Relaxed structures from a DFT study of Ge on Si's site next to Zn on Si's site in Si (Fd-3m)

They can include metastable forms, forms that only their symmetry keeps from distorting, and reference structures, such as a clean host or a free molecule. Many lattices were held, and may come from another functional. Learned potentials proposed many of the starting structures, and made any amorphous part.

A supercell with the defect (1 Ge, 214 Si and 1 Zn atoms, charge -1, net moment 1 μB), relaxed in HSE06:
216
Lattice="16.3327 0 0 0 0 16.3327 0 -16.3327 0" pbc="T T T"
Si 0.682 -15.651 0.683
Si 6.128 -15.65 0.681
Si 11.572 -15.654 0.677
Si 3.405 -12.926 0.682
Si 8.848 -12.931 0.679
Si 14.292 -12.933 0.677
Si 0.681 -10.208 0.68
Si 6.124 -10.207 0.683
Si 11.57 -10.21 0.679
Si 3.401 -7.483 0.687
Si 8.845 -7.486 0.682
Si 14.289 -7.491 0.681
Si 0.68 -4.764 0.683
Si 6.121 -4.763 0.686
Si 11.566 -4.767 0.683
Si 3.402 -2.041 0.683
Si 8.847 -2.042 0.68
Si 14.291 -2.043 0.683
Si 4.766 -14.29 2.041
Si 10.21 -14.292 2.039
Si 15.651 -14.29 2.042
Si 2.043 -11.559 2.038
Si 7.486 -11.569 2.042
Si 12.93 -11.571 2.039
Si 4.762 -8.843 2.045
Si 10.207 -8.848 2.041
Si 15.652 -8.849 2.04
Si 2.041 -6.12 2.049
Si 7.481 -6.124 2.045
Si 12.93 -6.127 2.041
Si 4.759 -3.402 2.048
Si 10.198 -3.404 2.037
Si 15.653 -3.402 2.045
Si 2.041 -0.681 2.046
Si 7.49 -0.679 2.037
Si 12.929 -0.68 2.042
Si 14.295 -15.657 3.406
Si 3.405 -15.648 3.402
Si 8.846 -15.649 3.399
Si 0.683 -12.916 3.389
Si 6.124 -12.927 3.404
Si 11.569 -12.931 3.4
Si 3.401 -10.201 3.408
Si 8.845 -10.207 3.403
Si 14.29 -10.208 3.4
Si 0.676 -7.487 3.401
Si 6.119 -7.481 3.408
Si 11.566 -7.485 3.403
Si 3.391 -4.752 3.418
Si 8.84 -4.763 3.406
Si 14.287 -4.765 3.402
Si 0.678 -2.04 3.41
Si 6.131 -2.038 3.395
Si 11.553 -2.042 3.387
Si 2.037 -14.273 4.745
Si 12.906 -3.399 4.741
Si 7.486 -14.289 4.762
Si 12.93 -14.292 4.762
Si 4.762 -11.565 4.766
Si 10.208 -11.569 4.761
Si 15.653 -11.565 4.759
Si 2.04 -8.838 4.77
Si 7.482 -8.844 4.765
Si 12.93 -8.846 4.763
Si 4.756 -6.117 4.771
Si 10.204 -6.124 4.765
Si 15.655 -6.123 4.764
Si 2.032 -3.389 4.79
Si 7.478 -3.401 4.768
Si 4.773 -0.682 4.754
Si 10.201 -0.681 4.757
Si 15.652 -0.68 4.776
Si 11.561 -15.652 6.118
Si 0.711 -15.64 6.106
Si 6.125 -15.648 6.122
Si 3.405 -12.93 6.123
Si 8.844 -12.925 6.122
Si 14.294 -12.929 6.121
Si 0.68 -10.206 6.126
Si 6.12 -10.201 6.126
Si 11.567 -10.207 6.123
Si 3.388 -7.466 6.138
Si 8.841 -7.483 6.126
Si 14.288 -7.483 6.124
Si 6.11 -4.753 6.136
Si 11.568 -4.766 6.122
Si 0.644 -4.743 6.141
Si 14.268 -2.064 6.099
Si 3.401 -2.004 6.127
Si 8.845 -2.041 6.125
Si 4.783 -14.273 7.49
Si 10.204 -14.29 7.482
Si 15.665 -14.291 7.465
Si 2.043 -11.57 7.485
Si 7.489 -11.558 7.484
Si 12.932 -11.567 7.482
Si 10.2 -8.851 7.484
Si 4.757 -8.837 7.487
Si 15.653 -8.841 7.487
Si 2.029 -6.092 7.499
Si 7.479 -6.121 7.487
Si 12.91 -6.142 7.491
Si 4.737 -3.39 7.495
Si 10.206 -3.404 7.485
Si 15.589 -3.391 7.487
Si 7.481 -0.681 7.485
Si 12.921 -0.69 7.463
Si 2.049 -0.635 7.478
Si 8.844 -15.653 8.845
Si 3.423 -15.64 8.816
Si 14.277 -15.643 8.804
Si 0.683 -12.935 8.845
Si 6.137 -12.916 8.844
Si 11.566 -12.927 8.841
Si 3.401 -10.206 8.847
Si 8.847 -10.208 8.846
Si 14.292 -10.206 8.846
Si 0.679 -7.475 8.85
Si 11.555 -7.499 8.845
Si 8.844 -4.764 8.848
Si 14.273 -4.779 8.821
Zn 0.768 -2.121 8.763
Si 6.118 -2.04 8.85
Si 11.57 -2.043 8.845
Si 6.127 -7.488 8.851
Si 3.389 -4.745 8.884
Si 2.062 -14.292 10.194
Si 7.484 -14.29 10.208
Si 12.93 -14.293 10.197
Si 4.767 -11.566 10.206
Si 10.208 -11.568 10.207
Si 15.657 -11.569 10.204
Si 2.041 -8.843 10.207
Si 7.488 -8.85 10.209
Si 12.931 -8.845 10.208
Si 4.766 -6.124 10.205
Si 10.201 -6.131 10.207
Si 15.653 -6.108 10.207
Si 7.482 -3.403 10.208
Si 12.921 -3.423 10.2
Si 4.752 -0.68 10.207
Si 10.206 -0.685 10.205
Ge 15.615 -0.665 10.239
Si 2.042 -3.394 10.27
Si 6.121 -15.657 11.565
Si 11.576 -15.661 11.562
Si 0.722 -15.645 11.579
Si 3.406 -12.928 11.566
Si 8.851 -12.934 11.567
Si 14.3 -12.94 11.56
Si 0.681 -10.207 11.568
Si 6.126 -10.208 11.569
Si 11.574 -10.211 11.567
Si 3.404 -7.484 11.572
Si 8.846 -7.491 11.571
Si 14.297 -7.48 11.563
Si 0.707 -4.78 11.586
Si 6.126 -4.765 11.573
Si 11.561 -4.771 11.568
Si 3.428 -2.065 11.591
Si 14.266 -2.087 11.593
Si 8.845 -2.043 11.569
Si 4.765 -14.292 12.929
Si 10.214 -14.295 12.927
Si 15.663 -14.293 12.929
Si 2.044 -11.568 12.928
Si 7.489 -11.571 12.929
Si 12.936 -11.577 12.924
Si 10.211 -8.851 12.929
Si 4.764 -8.847 12.93
Si 15.653 -8.845 12.929
Si 2.037 -6.142 12.95
Si 7.487 -6.127 12.931
Si 12.93 -6.126 12.928
Si 10.204 -3.407 12.931
Si 15.661 -3.424 12.938
Si 2.064 -0.691 12.937
Si 7.485 -0.681 12.931
Si 12.921 -0.691 12.939
Si 4.787 -3.399 12.954
Si 3.409 -15.652 14.298
Si 8.85 -15.654 14.288
Si 14.298 -15.66 14.284
Si 0.685 -12.928 14.293
Si 6.126 -12.932 14.29
Si 11.573 -12.934 14.287
Si 3.403 -10.207 14.292
Si 8.849 -10.209 14.291
Si 14.293 -10.211 14.286
Si 0.682 -7.499 14.305
Si 6.124 -7.485 14.293
Si 11.571 -7.489 14.289
Si 3.405 -4.766 14.293
Si 8.845 -4.766 14.294
Si 14.291 -4.771 14.298
Si 0.683 -2.043 14.29
Si 6.14 -2.043 14.308
Si 11.561 -2.048 14.299
Si 12.934 -14.295 15.646
Si 12.931 -8.851 15.649
Si 2.045 -14.29 15.655
Si 7.489 -14.292 15.65
Si 4.766 -11.568 15.651
Si 10.21 -11.572 15.65
Si 15.653 -11.569 15.651
Si 2.043 -8.851 15.661
Si 7.486 -8.847 15.653
Si 4.762 -6.124 15.657
Si 10.208 -6.127 15.651
Si 15.653 -6.131 15.658
Si 2.043 -3.404 15.654
Si 7.491 -3.405 15.663
Si 12.929 -3.407 15.656
Si 4.769 -0.681 15.659
Si 10.205 -0.68 15.654
Si 15.656 -0.684 15.654
